Relaxed surfaces of CdSiAs2 (I-42d)

Miller indices refer to the conventional cell with roughly a = 5.9 Å, c = 11.0 Å. A slab's termination, or an adsorbate's site, needn't be the most stable one. Unless it was free, the lattice is the bulk crystal's, which may come from another functional.

A (110) slab with H added as an adsorbate (As8Cd4HSi4, net moment 1 μB), relaxed in r2SCAN with the first 8 atoms held:
17
Lattice="6.8859 0 0 -1.7998 6.6465 0 0 0 20.9958" pbc="T T F"
As -0.795 5.621 5.583
As 3.713 2.776 6.101
Cd 3.186 0.15 6.48
Si 5.855 3.642 6.63
Cd -1.676 6.401 8.023
As 0.376 2.457 8.066
Si 2.632 3.253 8.142
As 2.711 5.612 8.419
As 3.625 2.262 10.076
As -0.511 5.765 10.341
Si 1.734 6.533 10.384
Cd -0.744 3.103 10.45
Cd 2.486 3.593 12.052
Si -1.721 6.52 12.229
As 2.808 6.142 12.455
As 0.353 2.156 12.622
H -1.201 5.737 13.388
